Relaxed structures: Fm-3m Au(110) on Pm-3m FeRh(110)

1 cell of Au(110) on 1 of FeRh(110), with [1-10] along [001]; the film is strained by +2.6% and +2.6% in the plane and −2.9% along its normal. The learned potential PET-MAD placed the film on the substrate, for up to three pairs of terminations. DFT then relaxed up to 6 Å on each side of the interface, with the rest of the substrate held and the rest of the film rigid, and the same atoms of each slab alone.

The interface (Au8Fe6Rh6), relaxed in r2SCAN+rVV10:
20
Lattice="2.9844 0 0 0 4.2205 0 0 0 35.84" pbc="T T F"
Rh 1.492 0 6.73
Fe 0 2.11 6.73
Fe 0 0 8.841
Rh 1.492 2.11 8.841
Rh 1.492 0 10.951
Fe 0 2.11 10.951
Fe 0 4.217 13.047
Rh 1.492 2.106 13.061
Rh 1.492 4.217 15.147
Fe 0 2.105 15.198
Rh 1.492 2.114 17.234
Fe 0 4.218 17.231
Au 1.492 0.012 19.32
Au 2.982 2.119 20.575
Au 1.482 4.219 22.086
Au 2.97 2.107 23.446
Au 1.474 4.219 24.893
Au 2.967 2.108 26.238
Au 1.474 4.215 27.838
Au 2.967 2.105 28.984

The strained slab of Fm-3m Au(110) alone (Au8), relaxed in r2SCAN+rVV10:
8
Lattice="2.9844 0 0 0 4.2205 0 0 0 23.04" pbc="T T F"
Au 1.457 0.412 6.728
Au 2.949 2.522 7.858
Au 1.456 0.411 9.454
Au 2.947 2.522 10.775
Au 1.454 0.412 12.248
Au 2.947 2.521 13.593
Au 1.454 0.407 15.193
Au 2.947 2.518 16.339
